Relaxed structures: R-3m CdCN2(01-12) on P-3m1 Ge2As2Te5(0001)

4 cells of CdCN2(01-12) on 5 of Ge2As2Te5(0001), with [2-1-10] along [1-100]; the film is strained by +0.8% and −2.5% in the plane and +2.0% along its normal. The learned potential PET-MAD placed the film on the substrate, for up to three pairs of terminations. DFT then relaxed up to 6 Å on each side of the interface, with the rest of the substrate held and the rest of the film rigid, and the same atoms of each slab alone.

The interface (20 As, 28 C, 28 Cd, 20 Ge, 56 N and 50 Te atoms), relaxed in r2SCAN+rVV10:
202
Lattice="0 7.1205 0 -10.2775 -3.5602 0 0 0 64.8" pbc="T T F"
Te -8.221 -2.373 6.752
Te -10.276 1.187 6.752
Te -6.165 1.187 6.752
Te -2.054 1.187 6.752
Te -4.11 4.747 6.752
As -8.221 0.002 8.316
As -4.11 0.002 8.316
As 0.001 0.002 8.316
As -6.166 3.562 8.316
As -2.055 3.562 8.316
Te -10.273 -1.186 10.142
Te -6.162 -1.185 10.142
Te -8.218 2.375 10.142
Te -4.107 2.375 10.142
Te -2.051 5.935 10.142
Ge -8.222 -2.373 11.84
Ge -6.167 1.187 11.84
Ge -2.055 1.187 11.84
Ge -4.111 4.747 11.84
Ge 0 4.747 11.84
Te -8.222 0 13.614
Te -4.111 0 13.614
Te 0 0 13.614
Te -6.167 3.56 13.614
Te -2.055 3.56 13.614
Ge -6.167 -1.187 15.387
Ge -8.222 2.373 15.387
Ge -4.111 2.373 15.387
Ge 0 2.373 15.387
Ge -2.055 5.934 15.387
Te -8.222 -2.373 17.089
Te -6.167 1.187 17.089
Te -2.055 1.187 17.089
Te -4.111 4.747 17.089
Te 0 4.747 17.089
As -8.222 0 18.955
As -4.111 0 18.955
As 0 0 18.955
As -6.167 3.56 18.955
As -2.055 3.56 18.955
Te -6.167 -1.187 20.489
Te -8.222 2.373 20.489
Te -4.111 2.373 20.489
Te 0 2.373 20.489
Te -2.055 5.934 20.489
Te -8.222 -2.373 23.624
Te -6.167 1.187 23.624
Te -2.055 1.187 23.624
Te -4.111 4.747 23.624
Te 0 4.747 23.624
As -8.222 0 25.158
As -4.111 0 25.158
As 0 0 25.158
As -6.167 3.56 25.158
As -2.055 3.56 25.158
Te -6.167 -1.187 27.024
Te -8.222 2.373 27.024
Te -4.111 2.373 27.024
Te 0 2.373 27.024
Te -2.055 5.934 27.024
Ge -8.222 -2.373 28.726
Ge -6.167 1.187 28.726
Ge -2.055 1.187 28.726
Ge -4.111 4.747 28.726
Ge 0 4.747 28.726
Te -8.222 0 30.499
Te -4.111 0 30.499
Te 0 0 30.499
Te -6.167 3.56 30.499
Te -2.055 3.56 30.499
Ge -6.167 -1.187 32.273
Ge -8.222 2.373 32.273
Ge -4.111 2.373 32.273
Ge 0 2.373 32.273
Ge -2.055 5.934 32.273
Te -8.225 -2.378 33.928
Te -6.171 1.177 34.025
Te -2.057 1.183 33.983
Te -4.106 4.742 33.959
Te 0 4.739 34.027
As -0.034 0.014 35.843
As -8.224 0.095 35.84
As -6.163 3.568 35.826
As -2.027 3.626 35.845
As -4.159 0.027 35.886
Te -6.141 -1.191 37.42
Te -8.2 2.372 37.353
Te -4.187 2.367 37.353
Te -0.043 2.383 37.368
Te -1.988 5.936 37.403
N -8.616 0.578 40.106
N -3.46 0.554 40.078
N -8.61 4.134 40.055
N -3.471 4.161 40.061
Cd -9.994 -1.206 40.52
Cd -4.869 -1.202 40.493
C -7.476 0.585 40.533
C -2.328 0.561 40.525
Cd -9.989 2.357 40.547
Cd -4.839 2.356 40.526
C -7.478 4.128 40.508
C -2.341 4.154 40.515
N -6.31 0.592 40.948
N -6.321 4.122 40.946
N -1.168 0.571 40.959
N -1.183 4.145 40.956
N -9.677 -1.203 42.846
N -4.539 -1.205 42.832
N -4.532 2.361 42.842
N -9.675 2.358 42.862
Cd -5.987 0.574 43.318
Cd -0.856 0.575 43.326
Cd -5.992 4.138 43.317
Cd -0.856 4.136 43.322
C -3.428 5.916 43.349
C -8.563 -1.203 43.355
C -8.558 2.357 43.366
C -3.42 2.359 43.357
N -7.444 -1.204 43.862
N -7.437 2.355 43.866
N -2.304 2.356 43.868
N -2.312 5.916 43.863
N -5.568 0.623 45.641
N -0.429 0.623 45.641
N -5.568 4.183 45.641
N -0.429 4.183 45.641
C -9.611 -3.013 46.188
Cd -7.045 -1.235 46.188
C -9.611 0.547 46.188
C -4.473 0.547 46.188
Cd -7.045 2.325 46.188
Cd -1.906 2.325 46.188
C -4.473 4.107 46.188
Cd -1.906 5.885 46.188
N -8.516 0.475 46.735
N -3.377 0.475 46.735
N -8.516 4.035 46.735
N -3.377 4.035 46.735
N -6.721 -1.157 48.52
N -6.721 2.403 48.52
N -1.583 2.403 48.52
N -1.583 5.963 48.52
C -5.626 -1.233 49.067
Cd -8.199 0.545 49.067
Cd -3.06 0.545 49.067
C -5.626 2.327 49.067
C -0.487 2.327 49.067
Cd -8.199 4.105 49.067
Cd -3.06 4.105 49.067
C -0.487 5.888 49.067
N -9.669 -1.305 49.614
N -4.531 -1.305 49.614
N -9.669 2.255 49.614
N -4.531 2.255 49.614
N -7.875 0.623 51.399
N -2.736 0.623 51.399
N -7.875 4.183 51.399
N -2.736 4.183 51.399
Cd -9.352 -1.235 51.946
Cd -4.213 -1.235 51.946
C -6.78 0.547 51.946
C -1.641 0.547 51.946
Cd -9.352 2.325 51.946
Cd -4.213 2.325 51.946
C -6.78 4.107 51.946
C -1.641 4.107 51.946
N -5.684 0.475 52.493
N -0.545 0.475 52.493
N -5.684 4.035 52.493
N -0.545 4.035 52.493
N -8.973 -1.259 54.275
N -3.834 -1.259 54.275
N -8.973 2.302 54.275
N -3.834 2.302 54.275
C -7.846 -1.262 54.756
Cd -5.269 0.519 54.827
Cd -0.13 0.519 54.827
C -7.846 2.299 54.756
C -2.707 2.299 54.756
Cd -5.269 4.079 54.827
Cd -0.13 4.079 54.827
C -2.707 5.859 54.756
N -6.723 -1.263 55.241
N -6.723 2.298 55.241
N -1.584 2.298 55.241
N -1.584 5.858 55.241
N -10.153 -3.048 57.245
N -10.153 0.513 57.245
N -5.015 0.513 57.245
N -5.015 4.073 57.245
Cd -6.497 -1.266 57.57
Cd -6.497 2.294 57.57
Cd -1.358 2.294 57.57
Cd -1.358 5.854 57.57
C -8.985 -3.046 57.66
C -8.985 0.514 57.66
C -3.846 0.514 57.66
C -3.846 4.074 57.66
N -7.837 0.515 58.057
N -2.698 0.515 58.057
N -7.837 4.075 58.057
N -2.698 4.075 58.057

The strained slab of R-3m CdCN2(01-12) alone (28 C, 28 Cd and 56 N atoms), relaxed in r2SCAN+rVV10:
112
Lattice="0 7.1205 0 -10.2775 -3.5602 0 0 0 32" pbc="T T F"
N -8.592 0.575 6.982
N -3.453 0.575 6.982
N -8.592 4.136 6.982
N -3.453 4.136 6.982
C -7.451 0.576 7.407
C -2.312 0.576 7.407
C -7.451 4.136 7.407
C -2.312 4.136 7.407
Cd -9.936 -1.204 7.489
Cd -4.797 -1.204 7.489
Cd -9.936 2.356 7.489
Cd -4.797 2.356 7.489
N -6.288 0.577 7.84
N -1.149 0.577 7.84
N -6.287 4.137 7.84
N -1.149 4.137 7.84
N -9.693 -1.201 9.8
N -4.554 -1.202 9.8
N -9.693 2.359 9.8
N -4.554 2.359 9.8
Cd -6.01 0.576 10.242
Cd -0.871 0.576 10.242
Cd -6.01 4.136 10.242
Cd -0.871 4.136 10.242
C -8.574 -1.202 10.299
C -8.574 2.358 10.299
C -3.435 2.358 10.298
C -3.435 5.918 10.298
N -7.451 -1.204 10.791
N -7.451 2.356 10.791
N -2.312 2.356 10.791
N -2.312 5.916 10.791
N -5.597 0.624 12.573
N -0.459 0.624 12.573
N -5.597 4.184 12.573
N -0.459 4.184 12.573
C -9.641 -3.012 13.12
Cd -7.075 -1.234 13.12
C -9.641 0.548 13.12
C -4.502 0.548 13.12
Cd -7.075 2.326 13.12
Cd -1.936 2.326 13.12
C -4.502 4.108 13.12
Cd -1.936 5.886 13.12
N -8.546 0.476 13.667
N -3.407 0.476 13.667
N -8.546 4.037 13.667
N -3.407 4.037 13.667
N -6.751 -1.156 15.451
N -6.751 2.404 15.451
N -1.612 2.404 15.451
N -1.612 5.964 15.451
C -5.656 -1.232 15.998
Cd -8.228 0.546 15.998
Cd -3.09 0.546 15.998
C -5.656 2.328 15.998
C -0.517 2.328 15.998
Cd -8.228 4.106 15.998
Cd -3.09 4.106 15.998
C -0.517 5.888 15.998
N -9.699 -1.304 16.545
N -4.56 -1.304 16.545
N -9.699 2.256 16.545
N -4.56 2.256 16.545
N -7.904 0.624 18.33
N -2.766 0.624 18.33
N -7.904 4.184 18.33
N -2.766 4.184 18.33
Cd -9.382 -1.234 18.877
Cd -4.243 -1.234 18.877
C -6.809 0.548 18.877
C -1.671 0.548 18.877
Cd -9.382 2.326 18.877
Cd -4.243 2.326 18.877
C -6.809 4.108 18.877
C -1.671 4.108 18.877
N -5.714 0.476 19.424
N -0.575 0.476 19.424
N -5.714 4.037 19.424
N -0.575 4.037 19.424
N -9.002 -1.258 21.206
N -3.864 -1.258 21.206
N -9.002 2.303 21.206
N -3.864 2.303 21.206
C -7.875 -1.261 21.688
C -7.875 2.3 21.688
C -2.736 2.3 21.688
C -2.736 5.86 21.688
Cd -5.299 0.52 21.758
Cd -0.16 0.52 21.758
Cd -5.299 4.08 21.758
Cd -0.16 4.08 21.758
N -6.753 -1.262 22.173
N -6.753 2.299 22.173
N -1.614 2.299 22.173
N -1.614 5.859 22.173
N -10.183 -3.047 24.176
N -10.183 0.514 24.176
N -5.044 0.514 24.176
N -5.044 4.074 24.176
Cd -6.527 -1.265 24.502
Cd -6.527 2.295 24.502
Cd -1.388 2.295 24.502
Cd -1.388 5.855 24.502
C -9.014 -3.045 24.591
C -9.014 0.515 24.591
C -3.876 0.515 24.591
C -3.876 4.075 24.591
N -7.866 0.516 24.988
N -2.727 0.516 24.988
N -7.866 4.076 24.988
N -2.727 4.076 24.988
